Relaxed structures from a DFT study of the coincidence interface of Al3Sc(111) with Ti-terminated TiN(111)

They can include metastable forms and reference structures, such as a clean host or a free molecule. Learned potentials proposed many of the starting structures, and made any amorphous part.

A slab (Al45N36Sc15Ti48), relaxed in r2SCAN with the first 24 atoms held:
144
Lattice="8.6688 5.0049 0 -8.6688 5.0049 0 0 0 29.879" pbc="T T F"
N -2.889 1.669 22.657
N 0 1.669 22.657
N 2.89 1.669 22.657
N -7.224 4.171 22.657
N -4.334 4.171 22.657
N -1.445 4.171 22.657
N 1.445 4.171 22.657
N 4.335 4.171 22.657
N 7.224 4.171 22.657
N -2.889 6.674 22.657
N 0 6.674 22.657
N 2.89 6.674 22.657
Ti 0 0 23.879
Ti -4.334 2.503 23.879
Ti -1.445 2.503 23.879
Ti 1.445 2.503 23.879
Ti 4.335 2.503 23.879
Ti -5.779 5.005 23.879
Ti -2.889 5.005 23.879
Ti 0 5.005 23.879
Ti 2.89 5.005 23.879
Ti 5.779 5.005 23.879
Ti -1.445 7.508 23.879
Ti 1.445 7.508 23.879
Al -1.482 2.51 4.596
Al 1.443 2.508 4.591
Al 4.301 2.502 4.589
Al -5.803 5.034 4.596
Al -0.021 5.031 4.578
Al 5.763 5.034 4.589
Al -1.445 7.508 4.575
Al 1.412 7.513 4.578
Al 4.329 7.507 4.591
Sc -0.021 0.018 4.72
Sc -2.915 5.015 4.72
Sc 2.877 5.013 4.707
Al -1.487 0.863 7.037
Al 1.445 0.863 7.034
Al -2.914 3.323 7.034
Al 2.871 3.319 7.03
Al -4.38 5.862 7.037
Al -1.452 5.864 7.016
Al 1.41 5.859 6.993
Al 4.34 5.865 7.03
Al -0.025 8.336 7.016
Sc 5.762 3.347 7.111
Sc -0.023 3.364 7.135
Sc 2.855 8.349 7.135
Al -0.022 1.695 9.425
Al -4.367 4.177 9.425
Al -1.469 4.205 9.444
Al 1.457 4.182 9.432
Al 4.347 4.164 9.428
Al 7.215 4.174 9.449
Al -2.897 6.68 9.449
Sc 0.026 6.659 9.366
Al 2.886 6.658 9.432
Al 1.403 9.18 9.444
Sc -2.905 1.699 9.482
Sc 2.856 1.667 9.482
Sc 0.011 0.131 11.795
Al -1.353 2.606 11.798
Al 1.344 2.635 11.799
Al -5.823 4.874 11.798
Sc -2.997 4.931 11.795
Al 5.823 4.893 11.786
Sc 2.961 4.965 11.78
Al -4.215 7.527 11.786
Al 4.17 7.53 11.799
Al 0.022 5.016 11.875
Sc -1.363 7.46 11.898
Al 1.447 7.484 11.875
Sc -2.887 1.701 13.998
Sc -5.806 6.655 13.998
Al -0.012 1.756 14.234
Al -4.416 4.138 14.234
Al 4.402 4.133 14.219
Al -1.427 4.227 14.216
Al 1.437 4.178 14.231
Al 7.222 4.173 14.228
Al -2.892 6.674 14.228
Al 2.88 6.677 14.231
Al 1.405 9.133 14.216
Al 0.04 6.651 14.264
Ti 0.001 0.019 16.461
Ti -1.44 2.519 16.502
Ti 1.442 2.519 16.504
Ti -5.791 4.994 16.502
Ti -2.905 4.995 16.461
Ti 0 5.008 16.497
Ti 2.901 4.999 16.468
Ti 5.789 4.993 16.492
Ti -4.319 7.505 16.492
Ti -1.439 7.505 16.487
Ti 1.443 7.506 16.497
Ti 4.319 7.502 16.504
N -1.442 0.837 17.668
N 1.442 0.838 17.673
N -2.894 3.338 17.673
N 0.001 3.339 17.673
N 2.894 3.34 17.673
N -4.335 5.836 17.668
N -1.451 5.837 17.668
N 1.451 5.836 17.668
N 4.334 5.834 17.673
N -2.886 8.34 17.668
N -0.001 8.349 17.668
N 2.889 8.341 17.673
Ti -2.889 1.667 18.896
Ti -0.001 1.671 18.897
Ti 2.891 1.669 18.896
Ti -4.337 4.171 18.897
Ti -1.442 4.172 18.897
Ti 1.442 4.174 18.897
Ti 4.337 4.17 18.897
Ti -2.886 6.675 18.894
Ti 0 6.674 18.9
Ti 2.886 6.675 18.897
Ti -1.444 9.173 18.894
Ti 1.446 9.174 18.897
N 0 0.002 20.171
N -4.334 2.502 20.173
N -1.446 2.504 20.173
N 1.446 2.503 20.173
N -5.78 5.006 20.173
N -2.891 5.005 20.171
N 0 5.007 20.173
N 2.892 5.004 20.172
N 5.781 5.005 20.172
N -4.333 7.507 20.172
N -1.444 7.507 20.172
N 1.443 7.507 20.173
Ti -1.445 0.835 21.46
Ti 1.445 0.835 21.46
Ti -5.779 3.337 21.462
Ti -2.89 3.337 21.46
Ti 0 3.337 21.462
Ti 2.89 3.337 21.46
Ti 5.78 3.337 21.461
Ti -4.335 5.839 21.46
Ti -1.445 5.839 21.46
Ti 1.445 5.839 21.461
Ti 4.335 5.839 21.46
Ti 0 8.342 21.46

A slab (Al33N36Sc11Ti48), relaxed in r2SCAN with the first 24 atoms held:
128
Lattice="8.6688 5.0049 0 -8.6688 5.0049 0 0 0 29.879" pbc="T T F"
N -1.445 0.836 22.657
N 1.445 0.836 22.657
N -5.779 3.338 22.657
N -2.89 3.338 22.657
N 0 3.338 22.657
N 2.889 3.338 22.657
N 5.779 3.338 22.657
N -4.335 5.841 22.657
N -1.445 5.841 22.657
N 1.445 5.841 22.657
N 4.334 5.841 22.657
N 0 8.343 22.657
Ti 0 0.002 23.879
Ti -4.335 2.504 23.879
Ti -1.445 2.504 23.879
Ti 1.445 2.504 23.879
Ti 4.334 2.504 23.879
Ti -5.779 5.007 23.879
Ti -2.89 5.007 23.879
Ti 0 5.007 23.879
Ti 2.889 5.007 23.879
Ti 5.779 5.007 23.879
Ti -1.445 7.509 23.879
Ti 1.445 7.509 23.879
Al -1.445 0.846 6.924
Al -5.783 3.338 6.92
Al -2.885 3.334 6.909
Al -0.061 3.303 6.911
Al 2.951 3.303 6.911
Al 5.774 3.334 6.909
Al -4.335 5.851 6.924
Al 1.445 5.922 6.902
Al 0.003 8.343 6.92
Sc 1.445 0.837 7.112
Sc -1.449 5.845 7.065
Sc 4.338 5.845 7.065
Sc 1.445 4.165 9.291
Al -2.866 1.685 9.373
Al -0.028 1.683 9.4
Al -1.459 4.149 9.353
Al 4.348 4.149 9.353
Al -5.752 6.688 9.4
Al -2.914 6.69 9.373
Al 0.02 6.7 9.351
Al 2.869 6.7 9.351
Al 1.445 9.157 9.403
Sc -4.345 4.177 9.49
Sc 7.234 4.177 9.49
Al 0.027 4.974 11.636
Al 2.862 4.974 11.636
Sc -1.479 2.532 11.773
Al 1.445 2.499 11.797
Sc 4.368 2.532 11.773
Al -2.923 4.999 11.838
Al 5.812 4.999 11.838
Al -1.405 7.524 11.833
Sc 1.445 7.488 11.765
Al 4.294 7.524 11.833
Al 0.036 0.054 11.95
Al -5.816 5.059 11.95
Sc -1.265 5.72 14.046
Sc 4.154 5.72 14.046
Al -1.38 0.852 14.222
Al -2.959 3.317 14.219
Al -5.813 3.395 14.215
Al -4.4 5.857 14.222
Al -2.82 8.322 14.219
Al 0.034 8.4 14.215
Ti -1.466 2.518 16.447
Ti 4.355 2.518 16.447
Ti 1.445 7.488 16.441
Ti -0.002 0.007 16.508
Ti 1.445 2.507 16.471
Ti -5.777 5.012 16.508
Ti -2.879 5.003 16.487
Ti 5.768 5.003 16.487
Ti -1.417 7.501 16.493
Ti 4.307 7.501 16.493
Ti 0.001 5.004 16.576
Ti 2.888 5.004 16.576
N 0.006 1.687 17.644
N 2.884 1.687 17.644
N 1.445 9.161 17.65
N -2.884 1.681 17.653
N 1.445 4.148 17.684
N -4.344 4.176 17.657
N -1.445 4.173 17.683
N 4.334 4.173 17.683
N 7.234 4.176 17.657
N -2.896 6.686 17.653
N 0.006 6.668 17.692
N 2.883 6.668 17.692
Ti -1.441 0.842 18.882
Ti 1.445 0.835 18.885
Ti -2.895 3.342 18.893
Ti 0.003 3.331 18.898
Ti 2.886 3.331 18.898
Ti 5.784 3.342 18.893
Ti -4.338 5.847 18.882
Ti -1.458 5.847 18.905
Ti 1.445 5.835 18.916
Ti 4.347 5.847 18.905
Ti 0.008 8.345 18.892
Ti 2.881 8.345 18.892
N 0.001 0.003 20.169
N -4.335 2.507 20.175
N -1.451 2.504 20.171
N 1.445 2.498 20.176
N -5.781 5.008 20.169
N -2.895 5.008 20.173
N -0.005 5.005 20.182
N 2.894 5.005 20.182
N 5.785 5.008 20.173
N -4.329 7.509 20.171
N -1.445 7.512 20.175
N 1.445 7.51 20.177
Ti -2.889 1.67 21.46
Ti 0 1.669 21.457
Ti 2.889 1.669 21.457
Ti -7.224 4.173 21.46
Ti -4.335 4.174 21.457
Ti -1.446 4.172 21.46
Ti 1.445 4.171 21.465
Ti 4.335 4.172 21.46
Ti 7.224 4.174 21.457
Ti -2.891 6.675 21.46
Ti -0.001 6.676 21.461
Ti 2.89 6.676 21.461

A slab (Al39N36Sc13Ti48), relaxed in r2SCAN with the first 24 atoms held:
136
Lattice="8.6688 5.0049 0 -8.6688 5.0049 0 0 0 29.879" pbc="T T F"
N -2.891 1.67 22.657
N -0.001 1.67 22.657
N 2.888 1.67 22.657
N -7.225 4.172 22.657
N -4.336 4.172 22.657
N -1.446 4.172 22.657
N 1.444 4.172 22.657
N 4.333 4.172 22.657
N 7.223 4.172 22.657
N -2.891 6.675 22.657
N -0.001 6.675 22.657
N 2.888 6.675 22.657
Ti -0.001 0.001 23.879
Ti -4.336 2.504 23.879
Ti -1.446 2.504 23.879
Ti 1.444 2.504 23.879
Ti 4.333 2.504 23.879
Ti -5.78 5.006 23.879
Ti -2.891 5.006 23.879
Ti -0.001 5.006 23.879
Ti 2.888 5.006 23.879
Ti 5.778 5.006 23.879
Ti -1.446 7.509 23.879
Ti 1.444 7.509 23.879
Al -1.301 2.3 5.258
Al -5.659 4.726 5.33
Al -2.724 4.74 5.306
Al 0.132 4.735 5.257
Al 3.067 4.728 5.317
Al 5.875 4.723 5.31
Al -4.181 7.288 5.305
Al 1.599 7.301 5.325
Al 0.197 9.733 5.321
Sc 1.594 2.246 5.499
Sc -1.294 7.265 5.485
Sc 4.469 7.25 5.532
Al 0.074 3.135 7.668
Sc 7.362 5.605 7.736
Al -2.795 8.131 7.748
Al -2.759 3.089 7.78
Al 3.069 3.089 7.793
Al -7.06 5.565 7.818
Sc -4.174 5.578 7.821
Al -1.302 5.618 7.766
Sc 1.591 5.601 7.786
Al 0.156 8.111 7.839
Al 2.978 8.124 7.811
Al 4.471 5.589 7.858
Al 0.169 1.457 10.039
Al 1.551 3.825 9.991
Sc -1.332 3.948 10.025
Sc 4.478 3.922 10.224
Al 0.193 6.411 10.179
Al 5.987 6.393 10.184
Al -2.665 6.511 10.172
Al -1.302 8.887 10.219
Al -4.201 3.826 10.3
Al -5.565 6.391 10.284
Sc 1.587 8.941 10.313
Al 3.037 6.449 10.423
Al 2.603 4.507 12.239
Al -0.13 0.159 12.31
Al 0.07 3.193 12.273
Al -2.756 4.945 12.305
Sc -2.664 1.783 13.231
Sc -0.16 6.631 13.205
Sc 2.829 1.647 13.443
Sc 2.916 6.769 13.882
Al 4.368 4.157 14.221
Al 1.378 9.126 14.218
Al 7.134 4.15 14.272
Al -4.29 4.167 14.276
Al -2.93 6.735 14.251
Al 0.001 1.696 14.419
Al -1.381 4.172 14.394
Al 1.374 4.218 14.417
Ti -5.785 4.985 16.435
Ti 1.436 7.5 16.448
Ti -4.324 2.504 16.464
Ti -1.452 2.509 16.525
Ti 1.453 2.499 16.533
Ti 4.325 2.499 16.468
Ti -2.885 5.02 16.541
Ti 0.004 5.023 16.532
Ti 2.896 4.997 16.516
Ti 5.762 5.025 16.456
Ti 8.661 5.004 16.521
Ti -1.446 7.511 16.472
N 5.776 3.342 17.64
N 2.887 8.339 17.639
N -2.9 3.341 17.675
N 0 3.34 17.683
N 2.897 3.34 17.675
N -7.22 5.83 17.666
N -4.347 5.84 17.658
N 1.451 5.846 17.677
N 4.333 5.846 17.664
N 7.217 5.837 17.673
N -1.446 5.852 17.683
N 0.003 8.337 17.658
Ti -2.893 1.671 18.892
Ti -0.001 1.669 18.912
Ti -7.225 4.17 18.887
Ti -4.34 4.171 18.89
Ti -1.446 4.173 18.913
Ti 1.446 4.17 18.914
Ti 4.337 4.17 18.892
Ti 7.218 4.17 18.887
Ti -5.778 6.672 18.887
Ti -2.892 6.681 18.897
Ti -0.003 6.681 18.894
Ti 2.889 6.678 18.883
N -4.336 2.505 20.171
N -1.447 2.503 20.178
N 1.444 2.502 20.178
N 4.333 2.504 20.172
N -5.782 5.003 20.168
N -2.896 5.009 20.175
N 0 5.01 20.178
N 2.893 5.008 20.174
N 5.778 5.007 20.17
N -1.448 7.51 20.172
N 1.445 7.509 20.17
N -0.001 10.007 20.172
Ti -1.446 0.835 21.459
Ti 1.444 0.834 21.459
Ti -5.781 3.338 21.457
Ti -2.892 3.338 21.461
Ti -0.001 3.338 21.466
Ti 2.889 3.337 21.46
Ti 5.778 3.339 21.459
Ti -4.336 5.84 21.458
Ti -1.447 5.842 21.461
Ti 1.445 5.842 21.459
Ti 4.332 5.841 21.457
Ti -0.001 8.344 21.458

A slab (Al36N36Sc12Ti48), relaxed in r2SCAN with the first 24 atoms held:
132
Lattice="8.6688 5.0049 0 -8.6688 5.0049 0 0 0 29.879" pbc="T T F"
N -1.445 0.838 22.657
N 1.444 0.838 22.657
N -5.78 3.34 22.657
N -2.89 3.34 22.657
N -0.001 3.34 22.657
N 2.889 3.34 22.657
N 5.779 3.34 22.657
N -4.335 5.843 22.657
N -1.445 5.843 22.657
N 1.444 5.843 22.657
N 4.334 5.843 22.657
N -0.001 8.345 22.657
Ti -0.001 0.004 23.879
Ti -4.335 2.506 23.879
Ti -1.445 2.506 23.879
Ti 1.444 2.506 23.879
Ti 4.334 2.506 23.879
Ti -5.78 5.009 23.879
Ti -2.89 5.009 23.879
Ti -0.001 5.009 23.879
Ti 2.889 5.009 23.879
Ti 5.779 5.009 23.879
Ti -1.445 7.511 23.879
Ti 1.444 7.511 23.879
Al -1.445 0.856 6.872
Al -2.874 3.331 6.872
Al -0.016 3.331 6.872
Al 2.905 3.331 6.872
Al 5.763 3.331 6.872
Al -4.335 5.861 6.872
Al 1.444 5.861 6.872
Al 0.015 8.336 6.872
Al 2.873 8.336 6.872
Sc 1.444 0.838 7.033
Sc -1.445 5.843 7.033
Sc 4.334 5.843 7.033
Al -2.861 1.689 9.327
Al -0.03 1.689 9.327
Al 2.918 1.689 9.327
Al -1.445 4.141 9.327
Al 4.334 4.141 9.327
Al -2.919 6.694 9.327
Al 0.028 6.694 9.327
Al 2.86 6.694 9.327
Al 1.444 9.146 9.327
Sc -4.335 4.174 9.41
Sc 1.444 4.174 9.41
Sc 7.223 4.174 9.41
Al -4.335 2.528 11.736
Al 1.444 2.528 11.736
Al -5.76 4.997 11.736
Al -2.909 4.997 11.736
Al 0.019 4.997 11.736
Al 2.87 4.997 11.736
Al 5.798 4.997 11.736
Al 8.649 4.997 11.736
Al -1.445 7.533 11.736
Sc -1.445 2.506 11.756
Sc 4.334 2.506 11.756
Sc 1.444 7.511 11.756
Sc 1.444 0.838 14.02
Sc -1.445 5.843 14.02
Sc 4.334 5.843 14.02
Al -5.736 3.366 14.205
Al -2.934 3.366 14.205
Al 0.043 3.366 14.205
Al 2.845 3.366 14.205
Al 5.823 3.366 14.205
Al -4.335 5.792 14.205
Al 1.444 5.792 14.205
Al 7.223 5.792 14.205
Al -0.044 8.37 14.205
Ti -1.445 2.506 16.437
Ti 4.334 2.506 16.437
Ti 1.444 7.511 16.437
Ti -4.335 2.514 16.506
Ti 1.444 2.514 16.506
Ti -5.773 5.005 16.506
Ti -2.897 5.005 16.506
Ti 0.006 5.005 16.506
Ti 2.883 5.005 16.506
Ti 5.785 5.005 16.506
Ti 8.662 5.005 16.506
Ti -1.445 7.519 16.506
N -2.883 1.676 17.667
N -0.008 1.676 17.667
N 2.896 1.676 17.667
N -4.335 4.174 17.674
N -1.445 4.166 17.667
N 1.444 4.174 17.674
N 4.334 4.166 17.667
N 7.223 4.174 17.674
N -2.898 6.681 17.667
N 0.007 6.681 17.667
N 2.882 6.681 17.667
N 1.444 9.171 17.667
Ti -1.445 0.837 18.896
Ti 1.444 0.838 18.896
Ti -5.779 3.341 18.896
Ti -2.891 3.341 18.896
Ti 0 3.341 18.896
Ti 2.888 3.341 18.896
Ti 5.78 3.341 18.896
Ti -4.335 5.842 18.896
Ti -1.445 5.843 18.896
Ti 1.444 5.842 18.896
Ti 4.334 5.843 18.896
Ti -0.001 8.346 18.896
N 0 0.004 20.173
N -4.335 2.505 20.173
N -1.445 2.506 20.171
N 1.444 2.505 20.173
N 4.334 2.506 20.171
N -5.781 5.009 20.173
N -2.889 5.009 20.173
N -0.002 5.009 20.173
N 2.89 5.009 20.173
N 5.778 5.009 20.173
N -1.445 7.51 20.173
N 1.444 7.511 20.171
Ti -2.89 1.672 21.459
Ti 0 1.672 21.459
Ti 2.889 1.672 21.459
Ti -7.225 4.175 21.459
Ti -4.335 4.174 21.461
Ti -1.445 4.175 21.459
Ti 1.444 4.174 21.461
Ti 4.334 4.175 21.459
Ti 7.223 4.174 21.461
Ti -2.89 6.677 21.459
Ti -0.001 6.677 21.459
Ti 2.889 6.677 21.459

A slab (Al36N36Sc12Ti48), relaxed in r2SCAN with the first 24 atoms held:
132
Lattice="8.6688 5.0049 0 -8.6688 5.0049 0 0 0 29.879" pbc="T T F"
N -2.891 1.67 22.657
N -0.001 1.67 22.657
N 2.888 1.67 22.657
N -7.225 4.172 22.657
N -4.336 4.172 22.657
N -1.446 4.172 22.657
N 1.443 4.172 22.657
N 4.333 4.172 22.657
N 7.223 4.172 22.657
N -2.891 6.675 22.657
N -0.001 6.675 22.657
N 2.888 6.675 22.657
Ti -0.001 0.001 23.879
Ti -4.336 2.504 23.879
Ti -1.446 2.504 23.879
Ti 1.443 2.504 23.879
Ti 4.333 2.504 23.879
Ti -5.781 5.006 23.879
Ti -2.891 5.006 23.879
Ti -0.001 5.006 23.879
Ti 2.888 5.006 23.879
Ti 5.778 5.006 23.879
Ti -1.446 7.509 23.879
Ti 1.443 7.509 23.879
Al -0.001 1.703 6.85
Al -7.196 4.155 6.85
Al -4.365 4.155 6.85
Al -1.417 4.155 6.85
Al 1.414 4.155 6.85
Al 4.362 4.155 6.85
Al 7.194 4.155 6.85
Al -2.891 6.708 6.85
Al 2.888 6.708 6.85
Sc -2.891 1.67 7.001
Sc 2.888 1.67 7.001
Sc -0.001 6.675 7.001
Al -4.363 2.519 9.304
Al -1.419 2.519 9.304
Al 1.416 2.519 9.304
Al 4.36 2.519 9.304
Al -5.781 4.975 9.304
Al -0.001 4.975 9.304
Al 5.778 4.975 9.304
Al -1.473 7.524 9.304
Al 1.471 7.524 9.304
Sc -0.001 0.001 9.354
Sc -2.891 5.006 9.354
Sc 2.888 5.006 9.354
Al -1.433 0.828 11.693
Al 1.43 0.828 11.693
Sc -5.781 3.338 11.722
Sc -0.001 3.338 11.722
Sc 5.778 3.338 11.722
Al -2.891 3.354 11.693
Al 2.888 3.354 11.693
Al -4.322 5.833 11.693
Al -1.46 5.833 11.693
Al 1.457 5.833 11.693
Al 4.319 5.833 11.693
Al -0.001 8.359 11.693
Sc -2.891 1.67 13.979
Sc 2.888 1.67 13.979
Sc -0.001 6.675 13.979
Al -0.001 1.702 14.207
Al -7.198 4.156 14.207
Al -4.363 4.156 14.207
Al -1.419 4.156 14.207
Al 1.416 4.156 14.207
Al 4.361 4.156 14.207
Al 7.195 4.156 14.207
Al -2.891 6.706 14.207
Al 2.888 6.706 14.207
Ti -0.001 0.001 16.425
Ti -2.891 5.006 16.425
Ti 2.888 5.006 16.425
Ti -4.341 2.507 16.512
Ti -1.441 2.507 16.512
Ti 1.438 2.507 16.512
Ti 4.339 2.507 16.512
Ti -5.781 5 16.512
Ti -0.001 5 16.512
Ti 5.778 5 16.512
Ti -1.452 7.512 16.512
Ti 1.449 7.512 16.512
N -1.44 0.832 17.665
N 1.437 0.832 17.665
N -5.781 3.338 17.676
N -2.891 3.345 17.665
N -0.001 3.338 17.676
N 2.888 3.345 17.665
N 5.778 3.338 17.676
N -4.329 5.837 17.665
N -1.453 5.837 17.665
N 1.45 5.837 17.665
N 4.327 5.837 17.665
N -0.001 8.35 17.665
Ti -2.891 1.67 18.896
Ti -0.001 1.669 18.896
Ti 2.888 1.67 18.896
Ti -7.226 4.172 18.896
Ti -4.335 4.172 18.896
Ti -1.447 4.172 18.896
Ti 1.444 4.172 18.896
Ti 4.333 4.172 18.896
Ti 7.223 4.172 18.896
Ti -2.891 6.674 18.896
Ti -0.001 6.675 18.896
Ti 2.888 6.674 18.896
N -0.001 0.001 20.174
N -4.335 2.503 20.173
N -1.447 2.503 20.173
N 1.445 2.503 20.173
N 4.332 2.503 20.173
N -5.781 5.008 20.173
N -2.891 5.006 20.174
N -0.001 5.008 20.173
N 2.888 5.006 20.174
N 5.778 5.008 20.173
N -1.445 7.508 20.173
N 1.442 7.508 20.173
Ti -1.446 0.836 21.46
Ti 1.444 0.836 21.46
Ti -5.781 3.338 21.46
Ti -2.891 3.338 21.46
Ti -0.001 3.338 21.46
Ti 2.888 3.338 21.46
Ti 5.778 3.338 21.46
Ti -4.336 5.841 21.46
Ti -1.446 5.841 21.46
Ti 1.443 5.841 21.46
Ti 4.333 5.841 21.46
Ti -0.001 8.343 21.46

A periodic cell (Al54N36Sc18Ti48), relaxed in r2SCAN with the first 36 atoms held:
156
Lattice="8.6688 5.0049 0 -8.6688 5.0049 0 0 0 23.9776" pbc="T T T"
Al 0.046 1.645 1.109
Al 2.842 1.645 1.109
Al -7.225 4.228 1.109
Al -1.446 4.228 1.109
Al 4.334 4.228 1.109
Al -2.844 6.65 1.109
Al -0.047 6.65 1.109
Al 2.936 6.65 1.109
Al 5.732 6.65 1.109
Sc -4.335 4.174 1.301
Sc 1.444 4.174 1.301
Sc 7.223 4.174 1.301
N -1.446 0.846 21.628
N 1.444 0.838 21.623
N -2.883 3.336 21.628
N -0.008 3.336 21.628
N 2.896 3.336 21.628
N 5.771 3.336 21.628
N -1.446 5.843 21.623
N 4.334 5.843 21.623
N -4.335 5.851 21.628
N 1.444 5.851 21.628
N 0.007 8.341 21.628
N 2.882 8.341 21.628
Ti 0.006 0.008 22.791
Ti 1.444 2.498 22.791
Ti -5.787 5.013 22.791
Ti -2.884 5.013 22.791
Ti -0.007 5.013 22.791
Ti 2.896 5.013 22.791
Ti 5.772 5.013 22.791
Ti -1.446 7.503 22.791
Ti 4.334 7.503 22.791
Ti -1.446 2.506 22.855
Ti 4.334 2.506 22.855
Ti 1.444 7.511 22.855
Al 0.019 0.015 3.577
Sc -1.446 2.506 3.564
Al 1.444 2.484 3.577
Sc 4.334 2.506 3.564
Al -5.799 5.02 3.577
Al -2.871 5.02 3.577
Al -0.02 5.02 3.577
Al 2.908 5.02 3.577
Al 5.759 5.02 3.577
Al -1.446 7.489 3.577
Sc 1.444 7.511 3.564
Al 4.334 7.489 3.577
Al -1.446 0.842 5.95
Sc 1.444 0.838 5.931
Al -5.783 3.338 5.95
Al -2.887 3.338 5.95
Al -0.004 3.338 5.95
Al 2.892 3.338 5.95
Al 5.775 3.338 5.95
Al -4.335 5.847 5.95
Sc -1.446 5.843 5.931
Al 1.444 5.847 5.95
Sc 4.334 5.843 5.931
Al 0.003 8.343 5.95
Al -2.887 1.674 8.312
Al -0.004 1.674 8.312
Al 2.892 1.674 8.312
Al -7.225 4.171 8.312
Sc -4.335 4.174 8.33
Al -1.446 4.171 8.312
Sc 1.444 4.174 8.33
Al 4.334 4.171 8.312
Sc 7.223 4.174 8.33
Al -2.894 6.679 8.312
Al 0.003 6.679 8.312
Al 2.885 6.679 8.312
Al -4.335 2.529 10.685
Sc -1.446 2.506 10.698
Al 1.444 2.529 10.685
Sc 4.334 2.506 10.698
Al -5.761 4.997 10.685
Al -2.91 4.997 10.685
Al 0.019 4.997 10.685
Al 2.869 4.997 10.685
Al 5.798 4.997 10.685
Al 8.649 4.997 10.685
Al -1.446 7.534 10.685
Sc 1.444 7.511 10.698
Sc 1.444 0.838 12.96
Sc -1.446 5.843 12.96
Sc 4.334 5.843 12.96
Al -5.733 3.367 13.152
Al -2.937 3.367 13.152
Al 0.046 3.367 13.152
Al 2.842 3.367 13.152
Al 5.825 3.367 13.152
Al -4.335 5.789 13.152
Al 1.444 5.789 13.152
Al 7.223 5.789 13.152
Al -0.047 8.372 13.152
Ti -4.335 2.514 15.448
Ti -1.446 2.506 15.384
Ti 1.444 2.514 15.448
Ti 4.334 2.506 15.384
Ti -5.773 5.005 15.448
Ti -2.897 5.005 15.448
Ti 0.006 5.005 15.448
Ti 2.882 5.005 15.448
Ti 5.785 5.005 15.448
Ti 8.661 5.005 15.448
Ti -1.446 7.519 15.448
Ti 1.444 7.511 15.384
N -2.883 1.676 16.611
N -0.008 1.676 16.611
N 2.896 1.676 16.611
N -4.335 4.174 16.616
N -1.446 4.166 16.611
N 1.444 4.174 16.616
N 4.334 4.166 16.611
N 7.223 4.174 16.616
N -2.898 6.681 16.611
N 0.007 6.681 16.611
N 2.882 6.681 16.611
N 1.444 9.171 16.611
Ti -1.446 0.835 17.843
Ti 1.444 0.838 17.838
Ti -5.778 3.342 17.843
Ti -2.892 3.342 17.843
Ti 0.001 3.342 17.843
Ti 2.887 3.342 17.843
Ti 5.781 3.342 17.843
Ti -4.335 5.84 17.843
Ti -1.446 5.843 17.838
Ti 1.444 5.84 17.843
Ti 4.334 5.843 17.838
Ti -0.003 8.346 17.843
N -0.001 0.004 19.119
N -4.335 2.506 19.119
N -1.446 2.506 19.119
N 1.444 2.506 19.119
N 4.334 2.506 19.119
N -5.78 5.009 19.119
N -2.89 5.009 19.119
N -0.001 5.009 19.119
N 2.889 5.009 19.119
N 5.778 5.009 19.119
N -1.446 7.511 19.119
N 1.444 7.511 19.119
Ti -2.892 1.671 20.396
Ti 0.001 1.671 20.396
Ti 2.887 1.671 20.396
Ti -7.225 4.177 20.396
Ti -4.335 4.174 20.401
Ti -1.446 4.177 20.396
Ti 1.444 4.174 20.401
Ti 4.334 4.177 20.396
Ti 7.223 4.174 20.401
Ti -2.888 6.676 20.396
Ti -0.003 6.676 20.396
Ti 2.891 6.676 20.396
